Relaxed structures from a DFT study of P on Ge's site at the 90° Shockley partial in Ge (Fd-3m)

They can include metastable forms and reference structures, such as a clean host or a free molecule. Learned potentials proposed many of the starting structures, and made any amorphous part.

The defect in the dipole's cell (Ge575P, charge +1), relaxed in r2SCAN:
576
Lattice="19.6782 -19.7375 0.0104 21.9969 19.7375 -0.0297 0 0 16.0607" pbc="T T T"
Ge 20.506 -16.852 0.014
Ge 22.787 -16.015 0.014
Ge 15.736 -13.563 0.011
Ge 22.696 -13.558 0.009
Ge 18.055 -12.735 0.013
Ge 24.976 -12.693 0.007
Ge 11.009 -10.294 0.015
Ge 18.023 -10.268 0.009
Ge 24.949 -10.252 0.002
Ge 20.346 -9.449 0.007
Ge 20.376 -6.986 0.007
Ge 27.263 -6.999 -0.006
Ge 15.733 -6.158 0.002
Ge 22.702 -6.164 0.003
Ge 29.571 -6.202 0.024
Ge 8.612 -6.144 0.009
Ge 29.61 -3.763 -0.003
Ge 36.307 -3.811 -0.011
Ge 8.527 -3.667 -0.002
Ge 15.836 -3.689 0.003
Ge 22.808 -3.703 0.004
Ge 3.827 -2.876 0.021
Ge 18.21 -2.878 0.002
Ge 25.141 -2.877 -0.004
Ge 18.524 -0.426 0.009
Ge 1.129 0.418 0.031
Ge 20.859 0.417 -0.011
Ge 35.528 2.816 -0.005
Ge 7.673 2.919 -0.005
Ge 21.154 2.869 0.001
Ge 14.358 3.019 0.017
Ge 30.62 3.59 0.039
Ge 23.5 3.701 -0.001
Ge 37.831 3.707 -0.007
Ge 16.66 3.765 0.004
Ge 30.651 6.093 0.013
Ge 16.721 6.202 0.007
Ge 23.61 6.163 -0.002
Ge 33 6.937 -0.012
Ge 19.028 7.003 -0.001
Ge 25.951 6.974 0
Ge 25.983 9.443 -0.003
Ge 12.16 9.458 -0.012
Ge 19.051 9.45 0.003
Ge 14.452 10.267 0.011
Ge 21.353 10.279 -0.007
Ge 28.316 10.259 0.009
Ge 21.319 12.735 -0.009
Ge 28.29 12.738 -0.005
Ge 16.736 13.497 -0.013
Ge 23.622 13.564 -0.012
Ge 23.521 16.024 -0.013
Ge 31.927 -2.992 0.13
Ge 3.494 -0.411 0.081
Ge 7.949 0.451 0.072
Ge 14.443 12.71 0.067
Ge 13.926 0.641 0.275
Ge 32.513 -0.635 0.66
Ge 11.605 0.65 1.304
Ge 34.811 -0.629 1.722
Ge 11.043 3.003 1.841
Ge 12.198 -6.082 1.943
Ge 12.233 -3.577 1.876
Ge 24.343 0.406 1.937
Ge 8.717 7.066 1.938
Ge 17.049 -16.851 2.02
Ge 19.343 -16.011 2.023
Ge 19.237 -13.554 2.017
Ge 26.125 -13.526 1.999
Ge 14.508 -12.793 2.017
Ge 21.54 -12.729 2.015
Ge 14.504 -10.296 2.01
Ge 21.506 -10.272 2.011
Ge 28.377 -10.25 1.983
Ge 16.843 -9.462 2.019
Ge 30.691 -9.499 2.004
Ge 9.839 -9.436 2.025
Ge 23.81 -9.439 2.011
Ge 30.684 -7.081 2.013
Ge 16.877 -6.982 2.022
Ge 23.837 -6.987 2.01
Ge 9.844 -6.926 2.012
Ge 19.223 -6.169 2.017
Ge 26.147 -6.17 2.004
Ge 5.031 -3.689 2.034
Ge 19.331 -3.702 2.021
Ge 26.256 -3.718 1.996
Ge 35.234 -3.016 2.02
Ge 21.681 -2.875 2.009
Ge 28.576 -2.91 2.032
Ge 7.353 -2.826 2.043
Ge 14.68 -2.817 1.988
Ge 21.97 -0.421 1.989
Ge 28.81 -0.449 1.954
Ge 17.494 0.423 2.039
Ge 39.369 0.422 1.984
Ge 4.264 2.888 2.015
Ge 17.719 2.88 2.015
Ge 24.659 2.86 1.993
Ge 34.18 3.53 1.994
Ge 27.054 3.645 1.987
Ge 20.042 3.703 2.01
Ge 6.509 3.769 1.98
Ge 13.273 3.898 1.997
Ge 27.129 6.128 1.995
Ge 34.163 6.054 1.989
Ge 20.147 6.16 2.007
Ge 13.299 6.304 2.011
Ge 29.491 6.922 2.037
Ge 15.606 7.042 2.01
Ge 22.466 6.992 2.004
Ge 29.508 9.427 2.014
Ge 15.609 9.473 2.02
Ge 22.501 9.454 2.005
Ge 17.906 10.275 2.009
Ge 24.821 10.279 2.002
Ge 17.875 12.717 2.013
Ge 24.796 12.746 2
Ge 20.157 13.554 1.999
Ge 27.116 13.579 2.003
Ge 20.038 16.004 1.983
Ge 22.32 16.848 1.986
Ge 22.017 19.311 2
Ge 32.97 -6.287 2.112
Ge 15.179 -0.385 2.086
Ge 4.668 0.437 2.088
Ge 31.723 2.755 2.104
Ge 32.977 -3.869 2.155
Ge 7.083 -0.354 2.197
Ge 31.106 0.341 2.401
Ge 11.74 -0.356 3.608
Ge 35.768 0.358 3.829
Ge 11.129 -2.764 3.91
Ge 38.18 -0.438 3.934
Ge 27.669 0.381 3.936
Ge 9.887 3.854 3.862
Ge 9.873 6.277 3.922
Ge 20.514 -16.848 4.03
Ge 22.792 -16.007 4.032
Ge 15.73 -13.58 4.02
Ge 22.692 -13.557 4.023
Ge 18.051 -12.747 4.023
Ge 24.979 -12.728 4.017
Ge 11.008 -10.303 4.027
Ge 18.024 -10.281 4.021
Ge 24.94 -10.285 4.015
Ge 20.347 -9.458 4.019
Ge 27.233 -9.468 3.998
Ge 13.336 -9.428 4.009
Ge 20.38 -6.997 4.018
Ge 27.235 -7.042 4.009
Ge 13.352 -6.923 3.986
Ge 29.544 -6.31 4.015
Ge 22.701 -6.166 4.016
Ge 8.682 -6.056 4.031
Ge 15.715 -6.13 4.027
Ge 29.576 -3.907 4.024
Ge 22.814 -3.71 4.008
Ge 15.791 -3.648 4.036
Ge 8.667 -3.533 4.024
Ge 3.793 -2.887 4.029
Ge 18.188 -2.863 4.031
Ge 25.14 -2.885 4.002
Ge 3.474 -0.422 4.037
Ge 25.356 -0.429 3.982
Ge 1.149 0.427 4.01
Ge 20.878 0.414 4.034
Ge 28.167 2.812 4.031
Ge 35.492 2.828 3.978
Ge 14.294 2.908 3.981
Ge 21.167 2.869 4.014
Ge 7.621 3.017 4.015
Ge 16.605 3.713 4.016
Ge 23.516 3.697 4.002
Ge 37.814 3.688 3.988
Ge 16.697 6.169 4.017
Ge 23.622 6.165 4.006
Ge 33.001 6.923 4.009
Ge 19.009 6.979 4.012
Ge 25.967 6.978 4
Ge 12.16 7.069 4.015
Ge 19.038 9.43 4.012
Ge 12.154 9.487 4.023
Ge 26.002 9.459 4.004
Ge 14.467 10.241 4.043
Ge 21.34 10.268 4.011
Ge 28.341 10.293 4.014
Ge 21.308 12.725 4.008
Ge 28.337 12.791 4.006
Ge 16.725 13.517 4.027
Ge 23.609 13.553 4.005
Ge 23.495 16.01 3.995
Ge 18.906 16.848 3.999
Ge 36.344 -3.779 4.051
Ge 18.503 -0.409 4.087
Ge 14.035 0.445 4.064
Ge 30.613 3.566 4.142
Ge 30.648 6.075 4.075
Ge 14.457 12.661 4.081
Ge 31.801 -3.007 4.177
Ge 8.048 0.629 4.301
Ge 31.245 -0.654 4.711
Ge 10.358 0.64 5.342
Ge 28.925 -0.644 5.744
Ge 34.9 -0.453 5.949
Ge 39.354 0.413 5.94
Ge 10.921 2.981 5.871
Ge 17.021 -16.861 6.031
Ge 19.323 -16.025 6.036
Ge 19.226 -13.565 6.034
Ge 26.123 -13.511 6.039
Ge 14.555 -12.74 6.027
Ge 21.531 -12.74 6.033
Ge 14.529 -10.261 6.014
Ge 21.494 -10.283 6.03
Ge 28.386 -10.26 6
Ge 23.799 -9.458 6.022
Ge 30.685 -9.464 6.037
Ge 9.838 -9.445 6.036
Ge 16.863 -9.446 6.026
Ge 16.893 -6.976 6.022
Ge 23.819 -7.01 6.024
Ge 30.682 -7.044 6.044
Ge 9.843 -6.938 6.034
Ge 19.236 -6.166 6.024
Ge 26.125 -6.205 6.016
Ge 12.191 -6.091 6.01
Ge 26.189 -3.77 6.02
Ge 5.007 -3.711 6.028
Ge 19.352 -3.705 6.023
Ge 12.22 -3.587 5.985
Ge 28.491 -3.021 6.004
Ge 21.704 -2.875 6.022
Ge 35.176 -2.921 6.029
Ge 7.311 -2.822 6.02
Ge 21.991 -0.423 6.034
Ge 24.326 0.42 6.013
Ge 4.269 2.901 6.029
Ge 17.704 2.877 6.028
Ge 24.638 2.873 6.02
Ge 13.232 3.74 5.998
Ge 20.038 3.695 6.019
Ge 27.011 3.684 6.018
Ge 34.317 3.666 6.024
Ge 6.52 3.793 6.043
Ge 34.232 6.143 6.013
Ge 13.267 6.186 6.007
Ge 20.143 6.156 6.02
Ge 27.112 6.154 6.019
Ge 8.732 7.045 5.957
Ge 15.574 6.986 6.029
Ge 22.467 6.982 6.015
Ge 15.597 9.425 6.046
Ge 22.499 9.444 6.016
Ge 29.499 9.447 6.028
Ge 17.898 10.241 6.021
Ge 24.82 10.264 6.013
Ge 17.876 12.682 6.017
Ge 24.789 12.732 6.01
Ge 20.152 13.553 6.014
Ge 27.106 13.561 6.011
Ge 20.062 16.011 6.01
Ge 22.34 16.853 6.008
Ge 22.04 19.32 5.981
Ge 32.98 -6.269 6.087
Ge 32.963 -3.849 6.145
Ge 14.633 -2.815 6.068
Ge 6.801 -0.384 6.13
Ge 4.498 0.433 6.068
Ge 17.322 0.431 6.096
Ge 31.994 2.8 6.135
Ge 29.468 6.955 6.051
Ge 14.895 -0.346 6.203
Ge 32.622 0.388 6.423
Ge 10.228 -0.388 7.622
Ge 27.954 0.345 7.846
Ge 10.849 -2.802 7.916
Ge 36.05 0.385 7.918
Ge 9.889 3.841 7.912
Ge 20.505 -16.853 8.045
Ge 22.786 -16.015 8.044
Ge 15.738 -13.561 8.042
Ge 22.696 -13.557 8.04
Ge 18.057 -12.733 8.044
Ge 24.975 -12.693 8.037
Ge 11.009 -10.295 8.046
Ge 18.024 -10.266 8.04
Ge 24.949 -10.251 8.033
Ge 13.346 -9.454 8.024
Ge 20.347 -9.448 8.038
Ge 27.251 -9.434 8.007
Ge 13.378 -6.965 8.001
Ge 20.377 -6.985 8.038
Ge 27.271 -6.995 8.023
Ge 15.733 -6.159 8.032
Ge 22.703 -6.163 8.033
Ge 29.578 -6.193 8.044
Ge 8.611 -6.143 8.039
Ge 36.333 -3.802 8.004
Ge 8.525 -3.667 8.028
Ge 15.836 -3.689 8.032
Ge 22.818 -3.702 8.037
Ge 18.211 -2.878 8.03
Ge 25.154 -2.878 8.031
Ge 18.524 -0.426 8.039
Ge 25.528 -0.433 7.957
Ge 38.349 -0.435 7.983
Ge 20.86 0.416 8.019
Ge 28.213 2.812 7.983
Ge 35.53 2.823 8.032
Ge 7.672 2.918 8.026
Ge 21.154 2.868 8.03
Ge 14.358 3.019 8.047
Ge 23.501 3.7 8.028
Ge 37.832 3.71 8.025
Ge 16.66 3.767 8.036
Ge 30.654 6.085 8.045
Ge 16.72 6.204 8.04
Ge 23.61 6.162 8.027
Ge 9.865 6.262 7.965
Ge 33.001 6.935 8.018
Ge 12.164 7.034 8.009
Ge 19.027 7.002 8.03
Ge 25.952 6.973 8.029
Ge 19.049 9.449 8.033
Ge 25.982 9.443 8.027
Ge 12.16 9.454 8.015
Ge 21.351 10.279 8.024
Ge 28.316 10.259 8.037
Ge 21.317 12.736 8.021
Ge 28.289 12.738 8.025
Ge 16.726 13.502 8.013
Ge 23.62 13.564 8.02
Ge 23.515 16.024 8.022
Ge 18.901 16.835 8.014
Ge 29.617 -3.749 8.052
Ge 3.822 -2.877 8.054
Ge 3.493 -0.412 8.113
Ge 1.128 0.417 8.062
Ge 7.949 0.45 8.102
Ge 30.625 3.578 8.07
Ge 14.459 10.25 8.053
Ge 14.441 12.682 8.079
Ge 31.924 -2.983 8.195
Ge 13.925 0.641 8.306
Ge 32.492 -0.642 8.702
Ge 11.605 0.65 9.335
Ge 34.8 -0.627 9.742
Ge 12.233 -3.577 9.905
Ge 11.043 3.003 9.872
Ge 19.237 -13.554 10.048
Ge 26.125 -13.526 10.029
Ge 14.507 -12.794 10.048
Ge 21.54 -12.728 10.046
Ge 14.503 -10.296 10.04
Ge 21.506 -10.271 10.042
Ge 28.378 -10.25 10.011
Ge 16.843 -9.462 10.049
Ge 30.691 -9.498 10.029
Ge 23.811 -9.437 10.043
Ge 30.685 -7.081 10.033
Ge 23.837 -6.986 10.04
Ge 9.844 -6.925 10.042
Ge 19.222 -6.169 10.047
Ge 26.147 -6.168 10.031
Ge 12.198 -6.082 9.973
Ge 19.33 -3.701 10.05
Ge 26.258 -3.716 10.045
Ge 35.234 -3.014 10.029
Ge 21.68 -2.875 10.037
Ge 14.68 -2.817 10.017
Ge 21.972 -0.42 10.02
Ge 28.814 -0.445 9.988
Ge 24.346 0.407 9.966
Ge 39.37 0.421 10.015
Ge 4.264 2.889 10.045
Ge 17.719 2.88 10.046
Ge 24.66 2.86 10.022
Ge 34.177 3.529 10.029
Ge 27.054 3.646 10.015
Ge 20.042 3.702 10.04
Ge 6.509 3.77 10.011
Ge 13.273 3.898 10.029
Ge 27.129 6.129 10.025
Ge 34.162 6.054 10.022
Ge 20.147 6.159 10.037
Ge 13.3 6.304 10.041
Ge 15.607 7.041 10.049
Ge 22.466 6.992 10.034
Ge 8.717 7.066 9.968
Ge 29.508 9.428 10.043
Ge 22.501 9.454 10.034
Ge 17.906 10.275 10.04
Ge 24.821 10.278 10.032
Ge 17.873 12.718 10.032
Ge 24.796 12.745 10.03
Ge 20.156 13.554 10.031
Ge 27.116 13.58 10.033
Ge 20.038 16.003 10.031
Ge 22.319 16.847 10.029
Ge 22.017 19.311 10.033
Ge 17.049 -16.851 10.052
Ge 19.343 -16.011 10.054
Ge 9.839 -9.435 10.055
Ge 16.876 -6.982 10.052
Ge 32.972 -6.29 10.122
Ge 5.031 -3.689 10.065
Ge 28.577 -2.906 10.077
Ge 7.353 -2.826 10.074
Ge 15.179 -0.385 10.115
Ge 4.669 0.437 10.118
Ge 17.493 0.423 10.068
Ge 31.719 2.753 10.148
Ge 29.491 6.924 10.064
Ge 15.61 9.472 10.063
Ge 32.983 -3.872 10.201
Ge 7.083 -0.354 10.227
Ge 31.11 0.337 10.446
Ge 11.741 -0.356 11.639
Ge 35.761 0.346 11.849
Ge 11.13 -2.765 11.94
Ge 9.887 3.855 11.893
Ge 15.728 -13.582 12.05
Ge 24.98 -12.727 12.047
Ge 24.942 -10.284 12.046
Ge 20.345 -9.459 12.049
Ge 27.235 -9.468 12.028
Ge 13.336 -9.427 12.039
Ge 20.378 -6.997 12.048
Ge 27.229 -7.042 12.037
Ge 13.352 -6.922 12.016
Ge 29.54 -6.314 12.033
Ge 22.698 -6.167 12.045
Ge 22.803 -3.71 12.04
Ge 25.124 -2.884 12.035
Ge 25.353 -0.427 12.015
Ge 38.176 -0.436 11.965
Ge 1.151 0.428 12.04
Ge 27.668 0.385 11.965
Ge 35.489 2.822 12.011
Ge 14.294 2.907 12.012
Ge 21.167 2.87 12.044
Ge 7.621 3.018 12.045
Ge 16.606 3.711 12.048
Ge 23.515 3.698 12.031
Ge 37.812 3.685 12.019
Ge 23.622 6.165 12.036
Ge 9.874 6.279 11.952
Ge 33 6.927 12.038
Ge 19.01 6.979 12.043
Ge 25.967 6.98 12.03
Ge 12.161 7.071 12.046
Ge 19.04 9.43 12.041
Ge 12.153 9.491 12.05
Ge 26.002 9.459 12.033
Ge 21.342 10.267 12.042
Ge 28.341 10.295 12.042
Ge 21.309 12.723 12.038
Ge 28.338 12.792 12.035
Ge 23.61 13.552 12.036
Ge 23.501 16.01 12.03
Ge 18.884 16.849 12.045
Ge 20.515 -16.847 12.061
Ge 22.794 -16.006 12.062
Ge 22.692 -13.556 12.054
Ge 18.049 -12.749 12.053
Ge 11.008 -10.3 12.057
Ge 18.023 -10.282 12.051
Ge 8.682 -6.055 12.061
Ge 15.715 -6.13 12.057
Ge 29.587 -3.913 12.073
Ge 36.314 -3.785 12.072
Ge 15.79 -3.648 12.065
Ge 8.668 -3.533 12.054
Ge 3.797 -2.886 12.062
Ge 18.186 -2.863 12.059
Ge 3.476 -0.421 12.068
Ge 18.503 -0.41 12.116
Ge 14.036 0.445 12.094
Ge 20.876 0.415 12.063
Ge 28.163 2.816 12.064
Ge 30.645 6.086 12.107
Ge 16.699 6.165 12.051
Ge 14.461 10.255 12.085
Ge 14.459 12.686 12.098
Ge 16.733 13.515 12.054
Ge 31.829 -3.01 12.245
Ge 30.605 3.582 12.171
Ge 8.048 0.63 12.331
Ge 31.244 -0.652 12.773
Ge 10.359 0.64 13.372
Ge 28.914 -0.647 13.78
Ge 10.921 2.982 13.901
Ge 14.529 -10.261 14.044
Ge 28.396 -10.245 14.031
Ge 26.121 -6.209 14.046
Ge 12.192 -6.09 14.04
Ge 26.172 -3.775 14.048
Ge 12.221 -3.587 14.016
Ge 28.472 -3.021 14.028
Ge 34.868 -0.447 13.972
Ge 24.321 0.423 14.043
Ge 39.355 0.415 13.968
Ge 13.232 3.741 14.029
Ge 20.038 3.695 14.049
Ge 27.007 3.688 14.049
Ge 34.232 6.147 14.042
Ge 13.268 6.187 14.037
Ge 27.111 6.158 14.05
Ge 22.468 6.981 14.045
Ge 8.74 7.056 13.987
Ge 22.501 9.444 14.046
Ge 24.822 10.264 14.044
Ge 17.88 12.683 14.047
Ge 24.79 12.731 14.04
Ge 20.156 13.553 14.044
Ge 27.108 13.56 14.042
Ge 20.06 16.01 14.04
Ge 22.34 16.854 14.039
Ge 22.041 19.321 14.01
Ge 17.022 -16.86 14.061
Ge 19.324 -16.024 14.066
Ge 19.225 -13.565 14.064
Ge 26.129 -13.504 14.069
Ge 14.556 -12.739 14.057
Ge 21.53 -12.741 14.063
Ge 21.493 -10.284 14.06
Ge 23.797 -9.46 14.052
Ge 9.838 -9.443 14.067
Ge 16.862 -9.446 14.056
Ge 30.703 -9.448 14.067
Ge 16.892 -6.976 14.053
Ge 23.815 -7.013 14.054
Ge 30.672 -7.016 14.074
Ge 9.844 -6.937 14.065
Ge 19.235 -6.166 14.054
Ge 32.981 -6.235 14.121
Ge 5.014 -3.711 14.059
Ge 19.346 -3.705 14.054
Ge 21.694 -2.874 14.052
Ge 35.129 -2.933 14.067
Ge 7.316 -2.822 14.051
Ge 14.634 -2.815 14.098
Ge 21.988 -0.422 14.063
Ge 4.501 0.436 14.099
Ge 17.322 0.429 14.126
Ge 4.273 2.904 14.059
Ge 17.706 2.874 14.059
Ge 24.636 2.876 14.051
Ge 34.318 3.671 14.052
Ge 6.524 3.798 14.074
Ge 20.144 6.157 14.05
Ge 15.574 6.988 14.06
Ge 29.465 6.964 14.081
Ge 15.598 9.43 14.077
Ge 29.498 9.452 14.059
Ge 17.9 10.241 14.051
P 32.954 -3.846 14.179
Ge 6.803 -0.384 14.16
Ge 14.896 -0.347 14.234
Ge 31.987 2.826 14.163
Ge 32.612 0.419 14.462
Ge 10.228 -0.389 15.652
Ge 10.851 -2.802 15.947
Ge 27.946 0.346 15.881
Ge 36.045 0.372 15.943
Ge 9.89 3.842 15.942
Ge 27.252 -9.437 16.039
Ge 13.378 -6.964 16.031
Ge 25.52 -0.433 15.987
Ge 38.349 -0.433 16.009
Ge 28.21 2.814 16.013
Ge 9.866 6.264 15.996
Ge 12.165 7.036 16.038
Ge 18.881 16.838 16.029
Ge 13.346 -9.453 16.054
